Relaxed surfaces of BiRhO3 (Pnma)

Miller indices refer to the conventional cell with roughly a = 5.8 Å, b = 7.8 Å, c = 5.4 Å. A slab's termination, or an adsorbate's site, needn't be the most stable one. Unless it was free, the lattice is the bulk crystal's, which may come from another functional.

A (011) slab (12 Bi, 36 O and 12 Rh atoms), relaxed in r2SCAN:
60
Lattice="5.8532 0 0 0 9.4289 0 0 0 27.69" pbc="T T F"
O 1.392 8.391 7.836
O 1.811 3.676 7.909
O 4.693 8.314 7.898
Rh 3.091 9.09 7.913
Bi 2.315 5.703 8.009
Bi 0.264 2.003 8.311
O 4.645 3.522 8.613
O 0.396 6.058 8.761
O 2.547 1.226 8.978
Rh 0.147 7.982 9.302
Rh 2.922 3.103 9.512
O 5.595 0.518 9.923
O 3.034 5.159 9.97
O 0.966 2.873 10.271
Bi 5.409 4.858 10.439
O 1.726 7.787 10.611
Bi 3.282 0.054 10.796
O 4.718 7.226 10.928
O 3.994 2.452 11.156
Rh 5.821 1.672 11.618
Rh 2.893 6.417 11.613
O 1.804 0.895 12.248
O 1.038 5.638 12.197
Bi 0.346 7.962 12.624
Bi 2.545 3.357 12.718
O 4.031 5.089 12.802
O 4.748 0.425 12.927
O 2.653 7.652 13.239
O 0.198 2.881 13.251
Rh 5.824 4.841 13.81
Rh 2.897 0.159 13.88
O 3.125 2.12 14.439
O 5.58 6.777 14.451
O 1.821 4.575 14.763
O 1.104 9.34 14.888
Bi 5.471 1.643 14.972
Bi 3.272 6.467 15.066
O 4.73 4.105 15.442
O 3.965 8.791 15.493
Rh 2.895 3.328 16.072
Rh 5.82 8.012 16.077
O 1.068 2.549 16.534
O 1.791 7.204 16.762
Bi 0.355 4.947 16.894
O 4.653 6.642 17.079
Bi 2.482 0.142 17.251
O 3.893 2.127 17.42
O 0.108 9.27 17.72
O 2.668 4.482 17.767
Rh 5.848 1.897 18.178
Rh 3.073 6.448 18.388
O 5.473 3.774 18.712
O 3.323 8.371 18.929
O 1.719 1.478 19.077
Bi 3.19 2.998 19.379
Bi 5.242 8.726 19.681
O 4.738 1.324 19.781
Rh 0.164 5.339 19.777
O 1.766 6.115 19.792
O 4.319 6.038 19.854

A (011) slab (12 Bi, 36 O and 12 Rh atoms), relaxed in r2SCAN with the first 24 atoms held:
60
Lattice="5.8532 0 0 0 9.4289 0 0 0 27.1191" pbc="T T F"
O 4.762 4.132 11.069
O 4.018 8.846 11.069
Rh 2.927 3.333 11.64
Rh 0 8.048 11.64
O 1.091 2.535 12.211
O 1.835 7.249 12.211
Bi 2.557 0.261 12.675
Bi 0.37 4.976 12.675
O 4.018 2.061 12.896
O 4.762 6.776 12.896
O 2.686 4.569 13.262
O 0.24 9.284 13.262
Rh 0 1.81 13.845
Rh 2.927 6.524 13.845
O 5.613 3.764 14.428
O 3.167 8.479 14.428
O 1.835 1.558 14.794
O 1.091 6.272 14.794
Bi 3.296 3.358 15.016
Bi 5.484 8.072 15.016
O 4.762 1.084 15.479
O 4.018 5.799 15.479
Rh 2.927 0.286 16.05
Rh 0 5 16.05
O 4.146 0.798 7.943
O 1.737 1.335 7.927
O 4.634 5.512 7.943
O 1.19 6.049 7.927
O 0.623 3.548 7.96
O 2.303 8.262 7.96
Rh 5.706 1.784 8.099
Rh 3.074 6.498 8.099
Bi 2.787 3.307 8.288
Bi 0.14 8.021 8.288
Rh 2.76 0.265 9.23
Rh 0.166 4.98 9.23
O 3.149 2.079 10.107
O 5.63 6.794 10.107
O 1.999 4.431 10.18
O 0.927 9.146 10.18
Bi 5.425 1.678 10.717
Bi 3.355 6.393 10.717
O 1.744 4.107 16.55
O 1.183 8.821 16.55
Bi 0.35 1.887 17.423
O 4.845 3.816 17.353
Bi 2.577 6.602 17.423
O 3.935 8.53 17.353
O 2.661 1.457 17.641
O 0.265 6.171 17.641
Rh 2.918 3.434 18.181
Rh 0.008 8.149 18.181
O 5.575 0.502 18.917
O 3.204 5.216 18.917
O 1.178 3.161 19.046
O 1.749 7.875 19.046
Bi 5.368 4.677 19.456
Bi 3.412 9.392 19.456
O 4.128 2.89 19.584
O 4.652 7.605 19.584

A (201) slab (16 Bi, 48 O and 16 Rh atoms), relaxed in r2SCAN with the first 34 atoms held:
80
Lattice="7.7568 0 0 0 12.215 0 0 0 24.7349" pbc="T T F"
O 0.332 6.989 10.568
O 3.546 6.989 10.568
O 1.939 11.323 10.569
Bi 5.818 5.76 10.719
O 0.332 1.613 10.967
O 3.546 1.613 10.967
Rh 0 11.763 11.083
Rh 3.878 11.763 11.083
O 4.211 9.698 11.199
O 7.424 9.698 11.199
Bi 1.939 5.551 11.447
O 4.211 4.322 11.598
O 7.424 4.322 11.598
O 5.818 12.202 11.597
Bi 5.818 2.15 12.083
O 5.818 7.338 12.275
Rh 0 8.008 12.367
Rh 3.878 8.008 12.367
O 1.939 8.678 12.459
Bi 1.939 1.651 12.652
O 1.939 3.813 13.138
O 0.332 11.694 13.136
O 3.546 11.694 13.136
Bi 5.818 10.465 13.288
O 0.332 6.318 13.536
O 3.546 6.318 13.536
Rh 0 4.253 13.652
Rh 3.878 4.253 13.652
O 4.211 2.188 13.768
O 7.424 2.188 13.768
Bi 1.939 10.256 14.016
O 5.818 4.693 14.165
O 4.211 9.027 14.167
O 7.424 9.027 14.167
O 2.224 11.719 7.088
Bi 2.032 4.449 7.62
O 3.995 8.802 7.784
Rh 3.431 10.556 7.831
O 0.198 2.243 8.032
O 1.983 6.649 8.038
Bi 6.052 1.084 8.117
O 3.342 2.428 8.064
O 7.713 4.924 8.506
O 0.278 8.969 8.504
O 3.976 4.979 8.602
Rh 0.11 6.957 8.626
Rh 3.857 7.057 8.57
Bi 1.862 0.896 8.745
O 5.875 7.416 9.073
O 4.284 11.72 9.098
O 7.293 11.849 9.077
Bi 6.18 9.624 9.375
O 5.798 2.568 9.639
Rh 3.85 3.277 9.796
Rh 7.746 3.289 9.78
O 1.928 3.941 9.84
Bi 2.008 9.233 9.975
Bi 5.887 6.783 14.76
Rh 7.729 0.524 14.939
O 5.806 12.074 14.895
Rh 3.868 0.512 14.954
O 1.919 1.233 15.095
Bi 2.302 6.392 15.36
O 0.406 4.296 15.637
O 3.414 4.167 15.658
O 1.997 8.6 15.662
Bi 5.74 2.905 15.99
Rh 3.989 9.059 16.109
O 0.098 11.037 16.133
O 4.156 7.047 16.231
Rh 7.736 8.959 16.165
O 3.835 11.092 16.229
Bi 2.174 2.717 16.617
O 7.22 1.373 16.671
O 4.076 1.558 16.702
O 5.861 9.367 16.696
Rh 7.309 5.46 16.904
O 0.117 7.214 16.951
Bi 5.911 11.567 17.115
O 6.102 4.297 17.647

A (100) slab (8 Bi, 24 O and 8 Rh atoms), relaxed in r2SCAN:
40
Lattice="5.3607 0 0 0 7.7568 0 0 0 25.4225" pbc="T T F"
O 3.547 4.01 7.368
O 3.547 7.625 7.368
Bi 2.522 1.939 7.871
O 0.476 5.818 8.102
Rh 5.177 3.907 8.423
Rh 5.177 7.728 8.423
Bi 2.646 5.818 8.484
O 4.541 1.939 8.67
O 1.732 0.454 9.455
O 1.732 3.424 9.455
O 4.532 4.148 10.267
O 4.532 7.487 10.267
Bi 0.21 1.939 10.888
O 2.165 5.818 10.91
Rh 2.772 0.014 11.212
Rh 2.772 3.864 11.212
O 3.368 1.939 11.536
Bi 0.07 5.818 11.666
O 1.046 0.346 12.386
O 1.046 3.533 12.386
O 3.727 4.224 13.037
O 3.727 7.411 13.037
Bi 2.75 1.939 13.757
O 0.688 5.818 13.886
Rh 0.091 3.892 14.211
Rh 0.091 7.743 14.211
O 4.845 1.939 14.512
Bi 2.891 5.818 14.535
O 1.852 0.27 15.156
O 1.852 3.608 15.156
O 4.412 4.332 15.967
O 4.412 7.303 15.967
O 1.861 5.818 16.753
Bi 5.327 1.939 16.938
Rh 2.497 0.029 16.999
Rh 2.497 3.849 16.999
O 3.156 1.939 17.32
Bi 5.202 5.818 17.551
O 0.867 0.132 18.055
O 0.867 3.746 18.055

A (001) slab (8 Bi, 24 O and 8 Rh atoms), relaxed in r2SCAN:
40
Lattice="5.8532 0 0 0 7.7568 0 0 0 24.3482" pbc="T T F"
O 4.616 0.337 7.408
O 4.616 3.542 7.408
Bi 0.08 1.939 7.82
O 3.209 5.818 7.77
Bi 5.387 5.818 7.923
Rh 2.948 3.893 8.428
Rh 2.948 7.743 8.428
O 2.608 1.939 8.958
O 1.065 4.29 9.092
O 1.065 7.345 9.092
O 4.262 4.482 9.818
O 4.262 7.153 9.818
O 5.623 1.939 10.006
Rh 0.048 0.025 10.744
Rh 0.048 3.853 10.744
Bi 2.539 5.818 10.792
Bi 3.241 1.939 10.991
O 0.291 5.818 11.438
O 1.905 0.313 11.715
O 1.905 3.566 11.715
O 4.832 0.313 12.633
O 4.832 3.566 12.633
O 3.218 5.818 12.91
Bi 0.314 1.939 13.357
Rh 2.975 0.025 13.604
Rh 2.975 3.853 13.604
Bi 5.466 5.818 13.557
O 2.696 1.939 14.342
O 1.335 4.482 14.531
O 1.335 7.153 14.531
O 3.991 4.29 15.257
O 3.991 7.345 15.257
O 5.535 1.939 15.39
Rh 0.022 3.893 15.92
Rh 0.022 7.743 15.92
Bi 2.461 5.818 16.426
Bi 3.006 1.939 16.528
O 0.282 5.818 16.579
O 1.69 0.337 16.941
O 1.69 3.542 16.941
